Relaxed structures from a DFT study of B at the coincidence interface of Rh(111) with Ti-terminated TiN(111)

They can include metastable forms and reference structures, such as a clean host or a free molecule. Learned potentials proposed many of the starting structures, and made any amorphous part.

A periodic cell (BN39Rh96Ti52), relaxed in r2SCAN with the first 42 atoms held:
188
Lattice="10.7495 0 0 -5.3747 9.3093 0 5.3747 -3.1031 22.6404" pbc="T T T"
N -0.007 6.211 18.443
N 8.236 -2.382 18.465
N 11.131 -1.672 18.489
N 14.062 -0.972 18.465
N 6.213 -0.243 18.474
N 9.096 0.505 18.489
N 11.999 1.18 18.489
N 4.157 1.887 18.52
N 7.029 2.67 18.52
N 9.928 3.368 18.465
N 2.043 4.051 18.474
N 4.915 4.766 18.52
N 7.847 5.515 18.474
Ti 10.742 0.004 19.644
Ti 12.8 -2.107 19.669
Ti 4.987 -1.451 19.657
Ti 7.885 -0.723 19.669
Ti 2.906 0.68 19.663
Ti 5.868 1.402 19.665
Ti 8.7 2.19 19.663
Ti 11.541 2.843 19.669
Ti 3.639 3.527 19.665
Ti 6.594 4.395 19.665
Ti 9.505 5.058 19.657
Ti 1.61 5.716 19.657
Ti 4.495 6.453 19.663
Rh 3.951 -0.752 21.787
Rh 6.628 -0.761 21.791
Rh 9.431 -0.79 21.755
Rh 12.085 -0.733 21.755
Rh 8.003 1.464 21.804
Rh 10.709 1.537 21.755
Rh 2.626 1.647 21.804
Rh 9.418 3.81 21.787
Rh 1.387 3.95 21.791
Rh 8.087 6.134 21.791
Rh -0.007 6.211 21.763
Rh 5.473 6.212 21.804
Rh 2.733 6.264 21.787
Rh 5.28 1.582 21.918
Rh 6.732 3.795 21.918
Rh 4.089 3.946 21.918
Rh 8.063 1.542 1.403
Rh -0.031 1.55 1.416
Rh 2.661 1.567 1.402
Rh 5.388 1.561 1.399
Rh -1.393 3.883 1.433
Rh 1.296 3.867 1.431
Rh 4.014 3.873 1.399
Rh 6.704 3.906 1.398
Rh 2.707 6.184 1.44
Rh 5.384 6.233 1.404
Rh -2.693 6.262 1.426
Rh 1.379 8.52 1.433
Rh 4.048 8.529 1.417
Rh -4.035 8.57 1.415
Rh -1.333 8.581 1.436
Rh -0.006 6.216 1.47
Rh 1.331 0.795 3.599
Rh 4.029 0.8 3.594
Rh 6.718 0.786 3.6
Rh 9.396 0.782 3.606
Rh -0.028 3.111 3.605
Rh 2.676 3.117 3.593
Rh 5.373 3.118 3.588
Rh 8.046 3.113 3.6
Rh -1.361 5.448 3.612
Rh 1.339 5.438 3.611
Rh 4.037 5.438 3.601
Rh 6.714 5.452 3.597
Rh -2.694 7.787 3.604
Rh 0.005 7.776 3.611
Rh 2.698 7.762 3.613
Rh 5.377 7.774 3.606
Rh 2.689 0.012 5.779
Rh 5.379 0.016 5.776
Rh 8.072 0.023 5.795
Rh 10.743 0.018 5.804
Rh 1.324 2.344 5.774
Rh 4.027 2.338 5.756
Rh 9.395 2.346 5.796
Rh 6.72 2.361 5.781
Rh -0.022 4.669 5.773
Rh 2.67 4.657 5.773
Rh 5.374 4.671 5.775
Rh 8.047 4.684 5.784
Rh -1.354 7.005 5.774
Rh 1.349 6.998 5.778
Rh 4.03 6.997 5.796
Rh 6.703 7.009 5.791
Rh 2.591 1.516 7.926
Rh 5.462 1.532 7.933
Rh 4.025 3.967 7.918
Rh -0.009 6.229 7.925
Rh 4.061 -0.768 7.957
Rh 6.756 -0.758 7.969
Rh 9.409 -0.77 8.006
Rh 12.089 -0.76 8.011
Rh 8.064 1.597 8.009
Rh 10.71 1.577 8.015
Rh 1.289 3.884 7.951
Rh 6.719 3.928 7.977
Rh 9.363 3.924 7.977
Rh 2.676 6.198 7.968
Rh 5.367 6.22 8.005
Rh 8.035 6.256 7.97
B 4.003 2.328 9.106
Rh 1.284 5.416 10.116
Rh 0.089 7.758 10.138
Rh -1.357 5.548 10.153
Rh 1.303 0.806 10.322
Rh 6.828 0.771 10.288
Rh 9.423 0.763 10.309
Rh -0.097 3.134 10.265
Rh 2.566 3.132 10.349
Rh 8.042 3.207 10.271
Rh 3.987 5.414 10.269
Rh 6.703 5.514 10.285
Rh 2.743 7.697 10.256
Rh 5.411 7.791 10.312
Rh -2.641 7.871 10.259
Rh 4.151 0.724 10.361
Rh 5.432 3.152 10.363
Ti 4.872 -1.404 12.412
Ti 7.826 -0.675 12.403
Ti 10.736 -0.003 12.424
Ti 2.834 0.724 12.422
Ti 5.755 1.455 12.431
Ti 8.677 2.111 12.395
Ti 0.847 2.847 12.433
Ti 3.756 3.608 12.443
Ti 9.51 4.92 12.398
Ti 1.719 5.775 12.394
Ti 4.57 6.472 12.399
Ti 7.411 7.125 12.402
Ti 6.617 4.272 12.451
N 0.44 4.545 13.546
N -1.671 6.645 13.549
N 1.206 7.421 13.543
N 9.482 -1.176 13.577
N 12.384 -0.502 13.583
N 4.522 0.245 13.603
N 7.423 0.974 13.608
N 10.344 1.672 13.585
N 2.498 2.389 13.612
N 5.371 3.103 13.639
N 8.265 3.798 13.602
N 3.316 5.266 13.596
N 6.182 5.953 13.608
Ti -0.009 6.204 14.748
Ti 11.144 -1.677 14.799
Ti 3.29 -0.965 14.784
Ti 6.187 -0.235 14.783
Ti 9.087 0.493 14.797
Ti 11.989 1.186 14.809
Ti 4.132 1.903 14.802
Ti 7.023 2.634 14.802
Ti 9.921 3.341 14.785
Ti 2.067 4.062 14.784
Ti 4.945 4.776 14.803
Ti 7.847 5.485 14.785
Ti 2.88 6.935 14.778
N 12.801 -2.155 16.032
N 4.951 -1.435 16.02
N 7.843 -0.705 16.03
N 10.74 0.001 16.037
N 2.89 0.707 16.043
N 8.682 2.159 16.043
N 11.578 2.866 16.033
N 9.506 5.015 16.02
N 1.644 5.736 16.019
N 4.527 6.45 16.041
N 5.784 1.436 16.054
N 3.714 3.58 16.054
N 6.605 4.301 16.055
Ti 6.601 -1.901 17.276
Ti 9.49 -1.183 17.27
Ti 12.395 -0.488 17.272
Ti 4.547 0.235 17.291
Ti 7.445 0.968 17.289
Ti 10.34 1.681 17.272
Ti 2.476 2.377 17.29
Ti 5.368 3.107 17.323
Ti 8.265 3.833 17.291
Ti 0.415 4.542 17.276
Ti 3.29 5.253 17.291
Ti 6.181 5.974 17.29
Ti 9.087 6.678 17.276

A periodic cell (BN39Rh96Ti52), relaxed in r2SCAN with the first 42 atoms held:
188
Lattice="10.7495 0 0 -5.3747 9.3093 0 5.3747 -3.1031 22.6404" pbc="T T T"
N -0.007 6.211 18.443
N 8.236 -2.382 18.465
N 11.131 -1.672 18.489
N 14.062 -0.972 18.465
N 6.213 -0.243 18.474
N 9.096 0.505 18.489
N 11.999 1.18 18.489
N 4.157 1.887 18.52
N 7.029 2.67 18.52
N 9.928 3.368 18.465
N 2.043 4.051 18.474
N 4.915 4.766 18.52
N 7.847 5.515 18.474
Ti 10.742 0.004 19.644
Ti 12.8 -2.107 19.669
Ti 4.987 -1.451 19.657
Ti 7.885 -0.723 19.669
Ti 2.906 0.68 19.663
Ti 5.868 1.402 19.665
Ti 8.7 2.19 19.663
Ti 11.541 2.843 19.669
Ti 3.639 3.527 19.665
Ti 6.594 4.395 19.665
Ti 9.505 5.058 19.657
Ti 1.61 5.716 19.657
Ti 4.495 6.453 19.663
Rh 3.951 -0.752 21.787
Rh 6.628 -0.761 21.791
Rh 9.431 -0.79 21.755
Rh 12.085 -0.733 21.755
Rh 8.003 1.464 21.804
Rh 10.709 1.537 21.755
Rh 2.626 1.647 21.804
Rh 9.418 3.81 21.787
Rh 1.387 3.95 21.791
Rh 8.087 6.134 21.791
Rh -0.007 6.211 21.763
Rh 5.473 6.212 21.804
Rh 2.733 6.264 21.787
Rh 5.28 1.582 21.918
Rh 6.732 3.795 21.918
Rh 4.089 3.946 21.918
Rh -0.017 1.547 1.414
Rh 8.074 1.539 1.402
Rh 2.674 1.565 1.398
Rh 5.399 1.559 1.398
Rh -1.38 3.881 1.44
Rh 1.308 3.862 1.428
Rh 4.027 3.869 1.395
Rh 6.714 3.903 1.399
Rh 2.717 6.178 1.437
Rh 5.394 6.227 1.402
Rh -2.682 6.259 1.433
Rh 1.39 8.517 1.431
Rh 4.06 8.524 1.414
Rh -4.022 8.568 1.415
Rh -1.322 8.58 1.438
Rh 0.004 6.213 1.475
Rh 1.357 0.792 3.597
Rh 4.044 0.799 3.599
Rh 6.729 0.784 3.594
Rh 9.418 0.78 3.594
Rh -0.004 3.108 3.605
Rh 2.696 3.109 3.596
Rh 5.384 3.115 3.591
Rh 8.058 3.11 3.603
Rh -1.345 5.443 3.618
Rh 1.356 5.424 3.61
Rh 4.057 5.424 3.596
Rh 6.73 5.444 3.604
Rh -2.673 7.784 3.611
Rh 0.017 7.773 3.613
Rh 2.716 7.75 3.601
Rh 5.4 7.765 3.599
Rh 2.708 0.014 5.793
Rh 5.402 0.028 5.774
Rh 8.096 0.013 5.752
Rh 10.776 0.022 5.779
Rh 1.363 2.329 5.785
Rh 4.046 2.334 5.788
Rh 6.728 2.343 5.781
Rh 9.427 2.338 5.784
Rh 2.705 4.641 5.78
Rh 0.009 4.659 5.777
Rh 5.386 4.66 5.791
Rh 8.064 4.676 5.789
Rh -1.329 7.004 5.783
Rh 1.38 6.978 5.764
Rh 4.048 6.972 5.775
Rh 6.728 7.001 5.797
Rh 6.706 -0.802 7.898
Rh 9.548 -0.842 7.926
Rh 8.082 1.658 7.95
Rh 0.028 6.213 7.927
Rh 4.084 -0.736 7.976
Rh 12.152 -0.742 8.01
Rh 2.728 1.562 8.002
Rh 5.395 1.59 7.98
Rh 10.782 1.582 7.989
Rh 1.352 3.858 7.962
Rh 4.052 3.859 7.989
Rh 6.715 3.908 7.995
Rh 9.398 3.924 7.97
Rh 2.721 6.148 7.96
Rh 5.399 6.178 8.008
Rh 8.07 6.248 7.966
B 8.152 -0.037 9.098
Rh 1.332 5.397 10.123
Rh -1.316 5.544 10.146
Rh 0.1 7.749 10.145
Rh -0.06 3.15 10.233
Rh 1.343 0.812 10.298
Rh 4.139 0.785 10.283
Rh 6.759 0.833 10.338
Rh 2.662 3.073 10.27
Rh 5.403 3.115 10.305
Rh 8.068 3.236 10.279
Rh 4.039 5.376 10.254
Rh 6.743 5.519 10.28
Rh 2.777 7.606 10.342
Rh 5.474 7.783 10.324
Rh -2.603 7.867 10.266
Rh 9.498 0.827 10.372
Ti 4.855 -1.393 12.394
Ti 7.811 -0.672 12.437
Ti 10.734 -0.018 12.436
Ti 2.844 0.731 12.393
Ti 8.658 2.115 12.409
Ti 0.85 2.852 12.4
Ti 3.741 3.601 12.404
Ti 6.594 4.266 12.412
Ti 9.491 4.922 12.395
Ti 1.691 5.785 12.414
Ti 4.553 6.474 12.404
Ti 7.4 7.133 12.405
Ti 5.724 1.469 12.471
N 0.426 4.545 13.538
N -1.68 6.648 13.544
N 9.473 -1.174 13.586
N 12.386 -0.495 13.58
N 4.509 0.247 13.602
N 7.409 0.983 13.622
N 10.341 1.679 13.582
N 2.488 2.392 13.598
N 5.354 3.117 13.633
N 8.248 3.806 13.6
N 3.302 5.268 13.585
N 6.172 5.953 13.599
N 1.19 7.429 13.552
Ti -0.021 6.209 14.749
Ti 11.137 -1.673 14.801
Ti 3.283 -0.96 14.781
Ti 6.177 -0.23 14.79
Ti 9.081 0.498 14.803
Ti 11.985 1.19 14.797
Ti 4.118 1.91 14.801
Ti 7.014 2.642 14.804
Ti 9.92 3.346 14.778
Ti 2.058 4.065 14.773
Ti 4.934 4.776 14.792
Ti 7.833 5.487 14.78
Ti 2.875 6.939 14.786
N 12.797 -2.153 16.031
N 4.944 -1.433 16.021
N 7.838 -0.702 16.035
N 10.738 0.004 16.036
N 2.885 0.71 16.04
N 8.677 2.164 16.042
N 11.574 2.868 16.027
N 9.499 5.016 16.018
N 1.638 5.734 16.018
N 4.523 6.45 16.04
N 5.776 1.441 16.056
N 3.707 3.583 16.051
N 6.597 4.305 16.053
Ti 6.599 -1.9 17.277
Ti 9.488 -1.181 17.271
Ti 12.393 -0.487 17.27
Ti 4.545 0.236 17.292
Ti 7.442 0.969 17.292
Ti 10.337 1.682 17.27
Ti 2.473 2.379 17.287
Ti 5.366 3.109 17.321
Ti 8.263 3.834 17.29
Ti 0.413 4.542 17.276
Ti 3.287 5.253 17.29
Ti 6.179 5.975 17.288
Ti 9.084 6.679 17.275

A periodic cell (BN39Rh96Ti52), relaxed in r2SCAN with the first 42 atoms held:
188
Lattice="10.7495 0 0 -5.3747 9.3093 0 5.3747 -3.1031 22.6404" pbc="T T T"
N -0.007 6.211 18.443
N 8.236 -2.382 18.465
N 11.131 -1.672 18.489
N 14.062 -0.972 18.465
N 6.213 -0.243 18.474
N 9.096 0.505 18.489
N 11.999 1.18 18.489
N 4.157 1.887 18.52
N 7.029 2.67 18.52
N 9.928 3.368 18.465
N 2.043 4.051 18.474
N 4.915 4.766 18.52
N 7.847 5.515 18.474
Ti 10.742 0.004 19.644
Ti 12.8 -2.107 19.669
Ti 4.987 -1.451 19.657
Ti 7.885 -0.723 19.669
Ti 2.906 0.68 19.663
Ti 5.868 1.402 19.665
Ti 8.7 2.19 19.663
Ti 11.541 2.843 19.669
Ti 3.639 3.527 19.665
Ti 6.594 4.395 19.665
Ti 9.505 5.058 19.657
Ti 1.61 5.716 19.657
Ti 4.495 6.453 19.663
Rh 3.951 -0.752 21.787
Rh 6.628 -0.761 21.791
Rh 9.431 -0.79 21.755
Rh 12.085 -0.733 21.755
Rh 8.003 1.464 21.804
Rh 10.709 1.537 21.755
Rh 2.626 1.647 21.804
Rh 9.418 3.81 21.787
Rh 1.387 3.95 21.791
Rh 8.087 6.134 21.791
Rh -0.007 6.211 21.763
Rh 5.473 6.212 21.804
Rh 2.733 6.264 21.787
Rh 5.28 1.582 21.918
Rh 6.732 3.795 21.918
Rh 4.089 3.946 21.918
Rh -0.019 1.542 1.411
Rh 8.074 1.534 1.401
Rh 2.671 1.56 1.402
Rh 5.398 1.555 1.399
Rh -1.381 3.875 1.434
Rh 1.307 3.858 1.427
Rh 4.024 3.866 1.399
Rh 6.714 3.9 1.399
Rh 2.716 6.175 1.438
Rh 5.392 6.224 1.403
Rh -2.684 6.254 1.431
Rh 1.389 8.513 1.431
Rh 4.059 8.52 1.414
Rh -4.024 8.564 1.415
Rh -1.323 8.576 1.438
Rh 0.003 6.208 1.472
Rh 1.349 0.783 3.599
Rh 4.043 0.794 3.597
Rh 6.735 0.778 3.593
Rh 9.417 0.769 3.598
Rh -0.008 3.097 3.605
Rh 2.693 3.107 3.596
Rh 5.385 3.109 3.593
Rh 8.059 3.105 3.598
Rh -1.348 5.434 3.61
Rh 1.359 5.418 3.608
Rh 4.053 5.423 3.605
Rh 6.726 5.438 3.602
Rh 2.716 7.747 3.605
Rh -2.677 7.777 3.606
Rh 0.019 7.764 3.608
Rh 5.394 7.759 3.604
Rh 2.701 0.012 5.783
Rh 5.407 0.008 5.756
Rh 8.098 0.015 5.775
Rh 10.767 -0.001 5.799
Rh 1.348 2.316 5.781
Rh 4.037 2.323 5.779
Rh 6.748 2.335 5.775
Rh 9.421 2.331 5.788
Rh 0.005 4.642 5.769
Rh 2.701 4.638 5.781
Rh 5.382 4.657 5.793
Rh 8.062 4.667 5.781
Rh -1.324 6.986 5.77
Rh 1.366 6.968 5.764
Rh 4.052 6.98 5.796
Rh 6.724 6.993 5.794
Rh 4.011 -0.804 7.92
Rh 6.872 -0.839 7.907
Rh 5.411 1.656 7.924
Rh 0.029 6.173 7.917
Rh 9.458 -0.784 8.013
Rh 12.12 -0.757 8.013
Rh 2.694 1.565 7.985
Rh 8.1 1.585 7.982
Rh 10.751 1.551 8.006
Rh 1.341 3.838 7.952
Rh 4.038 3.865 7.987
Rh 6.726 3.904 7.987
Rh 9.387 3.899 7.964
Rh 2.718 6.148 7.971
Rh 5.389 6.194 8.002
Rh 8.061 6.227 7.964
B 5.472 -0.001 9.079
Rh 1.337 5.359 10.113
Rh -1.326 5.507 10.116
Rh 9.445 0.74 10.299
Rh 1.356 0.805 10.317
Rh 4.078 0.847 10.341
Rh -0.075 3.108 10.25
Rh 2.656 3.076 10.251
Rh 5.407 3.139 10.304
Rh 8.061 3.19 10.259
Rh 4.028 5.374 10.266
Rh 6.746 5.51 10.276
Rh 0.153 7.646 10.27
Rh 2.817 7.658 10.265
Rh -2.611 7.838 10.278
Rh 5.454 7.785 10.313
Rh 6.868 0.805 10.357
Ti 7.813 -0.672 12.402
Ti 10.729 0.003 12.42
Ti 2.828 0.718 12.45
Ti 5.738 1.467 12.441
Ti 8.679 2.12 12.402
Ti 0.859 2.864 12.397
Ti 3.745 3.602 12.403
Ti 6.599 4.266 12.407
Ti 9.501 4.934 12.39
Ti 1.694 5.802 12.397
Ti 4.554 6.478 12.399
Ti 7.396 7.136 12.406
Ti 4.851 -1.39 12.457
N 0.432 4.554 13.537
N 9.475 -1.169 13.576
N 12.373 -0.498 13.59
N 4.515 0.259 13.615
N 7.418 0.983 13.612
N 10.346 1.683 13.575
N 2.491 2.395 13.602
N 5.357 3.112 13.627
N 8.255 3.806 13.588
N 3.302 5.271 13.58
N 6.171 5.952 13.598
N -1.686 6.647 13.557
N 1.197 7.434 13.568
Ti 11.137 -1.671 14.799
Ti 3.278 -0.962 14.801
Ti 6.184 -0.222 14.791
Ti 9.081 0.498 14.796
Ti 11.979 1.195 14.805
Ti 4.125 1.914 14.806
Ti 7.019 2.643 14.795
Ti 9.922 3.347 14.774
Ti 2.062 4.068 14.771
Ti 4.936 4.778 14.789
Ti 7.836 5.484 14.779
Ti -0.017 6.207 14.756
Ti 2.878 6.94 14.784
N 12.795 -2.155 16.034
N 4.947 -1.431 16.026
N 7.841 -0.701 16.032
N 10.736 0.005 16.036
N 2.884 0.713 16.045
N 8.679 2.164 16.038
N 11.575 2.872 16.028
N 6.598 4.303 16.05
N 9.499 5.016 16.018
N 1.641 5.737 16.017
N 4.523 6.45 16.038
N 5.78 1.444 16.055
N 3.708 3.587 16.051
Ti 6.599 -1.899 17.277
Ti 9.489 -1.181 17.271
Ti 12.393 -0.485 17.273
Ti 4.546 0.236 17.295
Ti 7.444 0.971 17.289
Ti 10.338 1.683 17.27
Ti 2.474 2.379 17.288
Ti 5.367 3.11 17.32
Ti 8.264 3.835 17.289
Ti 0.414 4.541 17.274
Ti 3.288 5.254 17.289
Ti 6.178 5.976 17.286
Ti 9.084 6.678 17.278

A periodic cell (BN39Rh96Ti52), relaxed in r2SCAN with the first 42 atoms held:
188
Lattice="10.7495 0 0 -5.3747 9.3093 0 5.3747 -3.1031 22.6404" pbc="T T T"
N -0.007 6.211 18.443
N 8.236 -2.382 18.465
N 11.131 -1.672 18.489
N 14.062 -0.972 18.465
N 6.213 -0.243 18.474
N 9.096 0.505 18.489
N 11.999 1.18 18.489
N 4.157 1.887 18.52
N 7.029 2.67 18.52
N 9.928 3.368 18.465
N 2.043 4.051 18.474
N 4.915 4.766 18.52
N 7.847 5.515 18.474
Ti 10.742 0.004 19.644
Ti 12.8 -2.107 19.669
Ti 4.987 -1.451 19.657
Ti 7.885 -0.723 19.669
Ti 2.906 0.68 19.663
Ti 5.868 1.402 19.665
Ti 8.7 2.19 19.663
Ti 11.541 2.843 19.669
Ti 3.639 3.527 19.665
Ti 6.594 4.395 19.665
Ti 9.505 5.058 19.657
Ti 1.61 5.716 19.657
Ti 4.495 6.453 19.663
Rh 3.951 -0.752 21.787
Rh 6.628 -0.761 21.791
Rh 9.431 -0.79 21.755
Rh 12.085 -0.733 21.755
Rh 8.003 1.464 21.804
Rh 10.709 1.537 21.755
Rh 2.626 1.647 21.804
Rh 9.418 3.81 21.787
Rh 1.387 3.95 21.791
Rh 8.087 6.134 21.791
Rh -0.007 6.211 21.763
Rh 5.473 6.212 21.804
Rh 2.733 6.264 21.787
Rh 5.28 1.582 21.918
Rh 6.732 3.795 21.918
Rh 4.089 3.946 21.918
Rh -0.031 1.546 1.413
Rh 8.061 1.538 1.401
Rh 2.662 1.563 1.401
Rh 5.387 1.558 1.394
Rh -1.392 3.88 1.438
Rh 1.297 3.862 1.433
Rh 4.016 3.868 1.395
Rh 6.703 3.901 1.394
Rh 2.706 6.178 1.439
Rh 5.383 6.226 1.401
Rh -2.693 6.257 1.431
Rh 1.377 8.516 1.432
Rh 4.047 8.523 1.414
Rh -4.034 8.566 1.414
Rh -1.333 8.578 1.437
Rh -0.006 6.212 1.475
Rh 1.337 0.793 3.594
Rh 4.033 0.798 3.596
Rh 6.711 0.779 3.597
Rh 9.391 0.777 3.594
Rh -0.024 3.106 3.605
Rh 2.679 3.111 3.598
Rh 5.368 3.109 3.59
Rh 8.037 3.109 3.598
Rh -1.36 5.441 3.617
Rh 1.338 5.426 3.617
Rh 4.034 5.422 3.598
Rh 6.713 5.439 3.597
Rh -2.688 7.781 3.605
Rh 0.002 7.77 3.617
Rh 2.693 7.751 3.606
Rh 5.378 7.76 3.594
Rh 2.69 0.023 5.774
Rh 5.381 0.016 5.783
Rh 8.063 0.018 5.779
Rh 10.742 0.008 5.757
Rh 1.342 2.323 5.78
Rh 4.033 2.333 5.787
Rh 6.708 2.343 5.787
Rh 9.38 2.336 5.776
Rh 2.681 4.646 5.783
Rh -0.017 4.654 5.781
Rh 5.362 4.653 5.786
Rh 8.04 4.67 5.783
Rh -1.352 7.001 5.781
Rh 1.349 6.985 5.782
Rh 4.035 6.972 5.775
Rh 6.699 6.99 5.78
Rh 9.324 -0.832 7.935
Rh 12.18 -0.801 7.933
Rh 10.724 1.658 7.934
Rh -0.007 6.214 7.925
Rh 6.73 -0.761 7.963
Rh 4.071 -0.738 7.972
Rh 2.723 1.573 7.994
Rh 5.385 1.572 7.989
Rh 8.022 1.59 7.994
Rh 1.333 3.867 7.963
Rh 4.026 3.864 7.988
Rh 6.691 3.896 7.989
Rh 9.349 3.913 7.972
Rh 2.683 6.159 7.972
Rh 5.359 6.169 7.993
Rh 8.04 6.226 7.964
B 10.745 0.008 9.097
Rh 1.282 5.392 10.135
Rh -1.36 5.516 10.141
Rh 0.066 7.742 10.137
Rh 4.081 0.786 10.275
Rh 6.756 0.751 10.256
Rh -0.103 3.149 10.265
Rh 2.633 3.093 10.256
Rh 5.37 3.111 10.299
Rh 8.028 3.16 10.274
Rh 4.002 5.39 10.272
Rh 6.722 5.491 10.258
Rh 2.703 7.663 10.264
Rh -2.613 7.835 10.267
Rh 9.32 0.77 10.38
Rh 1.366 0.865 10.382
Rh 5.424 7.703 10.38
Ti 4.871 -1.398 12.401
Ti 7.833 -0.669 12.403
Ti 10.74 0.002 12.444
Ti 2.871 0.712 12.44
Ti 5.753 1.462 12.404
Ti 8.687 2.141 12.439
Ti 0.862 2.857 12.404
Ti 3.75 3.596 12.403
Ti 6.601 4.264 12.404
Ti 9.515 4.928 12.401
Ti 1.714 5.789 12.401
Ti 4.542 6.465 12.441
Ti 7.403 7.132 12.404
N 0.443 4.551 13.545
N -1.67 6.648 13.546
N 1.203 7.429 13.545
N 9.48 -1.17 13.587
N 12.388 -0.501 13.587
N 4.532 0.249 13.596
N 7.423 0.984 13.601
N 10.356 1.683 13.588
N 2.501 2.387 13.6
N 5.367 3.107 13.621
N 8.258 3.812 13.597
N 3.309 5.259 13.596
N 6.177 5.949 13.601
Ti 11.145 -1.674 14.806
Ti 3.291 -0.966 14.788
Ti 6.186 -0.225 14.777
Ti 9.087 0.494 14.806
Ti 11.992 1.191 14.806
Ti 4.138 1.907 14.796
Ti 7.02 2.642 14.797
Ti 9.931 3.346 14.787
Ti 2.072 4.064 14.776
Ti 4.943 4.771 14.796
Ti 7.842 5.482 14.778
Ti -0.009 6.209 14.75
Ti 2.877 6.941 14.787
N 12.803 -2.154 16.032
N 4.954 -1.432 16.019
N 7.842 -0.702 16.032
N 10.742 0.004 16.039
N 2.894 0.709 16.041
N 8.681 2.164 16.041
N 11.581 2.869 16.032
N 9.505 5.019 16.019
N 1.643 5.735 16.019
N 4.527 6.448 16.041
N 5.785 1.44 16.051
N 3.714 3.58 16.05
N 6.602 4.302 16.051
Ti 6.601 -1.899 17.276
Ti 9.491 -1.182 17.272
Ti 12.395 -0.486 17.273
Ti 4.548 0.235 17.291
Ti 7.445 0.969 17.288
Ti 10.34 1.682 17.273
Ti 2.477 2.378 17.288
Ti 5.368 3.108 17.318
Ti 8.265 3.835 17.29
Ti 0.415 4.542 17.276
Ti 3.29 5.253 17.291
Ti 6.181 5.975 17.288
Ti 9.086 6.679 17.276
